Relaxed structures: P63/mmc C(0001) on I4/mmm Sr4P2O(001)

17 cells of C(0001) on 4 of Sr4P2O(001), with [5-4-10] along [1-10]; the film is strained by +5.0% and −1.3% in the plane and +0.4% along its normal. The learned potential PET-MAD placed the film on the substrate, for up to three pairs of terminations. DFT then relaxed up to 6 Å on each side of the interface, with the rest of the substrate held and the rest of the film rigid, and the same atoms of each slab alone.

The strained slab of P63/mmc C(0001) alone (C136), relaxed in r2SCAN+rVV10:
136
Lattice="4.796 4.796 0 -9.592 9.592 0 0 0 24" pbc="T T F"
C 0.534 0.986 7.003
C -0.882 1.074 7.004
C 1.375 2.205 7.005
C -1.439 2.394 7.003
C 0.814 3.523 7.003
C -0.602 3.616 7.004
C -3.413 3.808 7.003
C 1.65 4.746 7.003
C 3.066 4.655 7.004
C -1.161 4.935 7.004
C -2.577 5.03 7.002
C 1.095 6.067 7.003
C -0.322 6.156 7.004
C -3.138 6.349 7.004
C -4.554 6.443 7.005
C 1.94 7.284 7.005
C -0.877 7.477 7.004
C -2.293 7.566 7.004
C -5.114 7.762 7.003
C -6.531 7.85 7.004
C -0.033 8.694 7.003
C -2.849 8.887 7.003
C -4.265 8.975 7.003
C -7.083 9.173 7.004
C -8.5 9.258 7.003
C -0.591 10.014 7.003
C -2.007 10.105 7.003
C -4.821 10.296 7.004
C -6.238 10.389 7.004
C -2.57 11.423 7.003
C -3.986 11.52 7.004
C -6.801 11.707 7.003
C -4.548 12.838 7.003
C -5.964 12.929 7.003
C -0.942 1.009 10.366
C 1.317 2.138 10.366
C -0.1 2.227 10.365
C 2.156 3.359 10.367
C -0.659 3.547 10.365
C -2.075 3.639 10.367
C 4.409 4.484 10.366
C 1.595 4.677 10.366
C 0.178 4.769 10.367
C -4.051 5.05 10.365
C -2.635 4.957 10.366
C 2.437 5.895 10.366
C -0.38 6.089 10.367
C -1.797 6.178 10.367
C -4.608 6.37 10.367
C -6.024 6.462 10.366
C 1.881 7.216 10.368
C 0.464 7.306 10.365
C -2.35 7.5 10.365
C -3.767 7.588 10.366
C -6.584 7.781 10.364
C -0.096 8.626 10.366
C -1.513 8.722 10.368
C -4.326 8.907 10.366
C -5.743 9 10.367
C -8.562 9.192 10.367
C -2.074 10.042 10.367
C -3.491 10.13 10.366
C -6.301 10.32 10.365
C -7.718 10.409 10.365
C -5.46 11.539 10.366
C -4.044 11.451 10.367
C -3.204 12.669 10.365
C -6.021 12.856 10.367
C 0.558 0.994 13.733
C -0.857 1.085 13.733
C 1.399 2.214 13.733
C -1.417 2.405 13.733
C 0.84 3.533 13.733
C -0.575 3.624 13.733
C -3.391 3.815 13.733
C 3.097 4.662 13.733
C 1.682 4.753 13.733
C -1.135 4.944 13.733
C -2.55 5.035 13.733
C 1.122 6.072 13.733
C -0.293 6.163 13.733
C -4.525 6.445 13.733
C -3.109 6.354 13.733
C 1.964 7.292 13.733
C -0.852 7.483 13.733
C -2.268 7.574 13.733
C -5.084 7.765 13.733
C -6.5 7.856 13.733
C -0.011 8.702 13.733
C -2.827 8.893 13.733
C -4.243 8.984 13.733
C -7.059 9.176 13.733
C -8.475 9.267 13.733
C -0.57 10.022 13.733
C -1.986 10.113 13.733
C -4.802 10.304 13.733
C -6.218 10.395 13.733
C -2.545 11.433 13.733
C -3.961 11.523 13.733
C -6.777 11.715 13.733
C -4.52 12.843 13.733
C -5.935 12.934 13.733
C -0.952 1.02 17.298
C 1.305 2.148 17.298
C -0.111 2.239 17.298
C 2.146 3.367 17.298
C -2.085 3.649 17.298
C -0.67 3.558 17.298
C 4.403 4.496 17.298
C 1.587 4.687 17.298
C 0.172 4.778 17.298
C -2.644 4.969 17.298
C -4.06 5.06 17.298
C 2.429 5.906 17.298
C -0.388 6.098 17.298
C -1.803 6.188 17.298
C -4.619 6.38 17.298
C -6.035 6.47 17.298
C 1.869 7.226 17.298
C 0.454 7.317 17.298
C -2.362 7.508 17.298
C -3.778 7.599 17.298
C -6.594 7.79 17.298
C -0.105 8.637 17.298
C -1.521 8.727 17.298
C -4.337 8.919 17.298
C -5.753 9.009 17.298
C -8.569 9.201 17.298
C -2.08 10.047 17.298
C -3.496 10.138 17.298
C -6.312 10.329 17.298
C -7.728 10.42 17.298
C -5.471 11.549 17.298
C -4.055 11.458 17.298
C -3.214 12.677 17.298
C -6.03 12.868 17.298
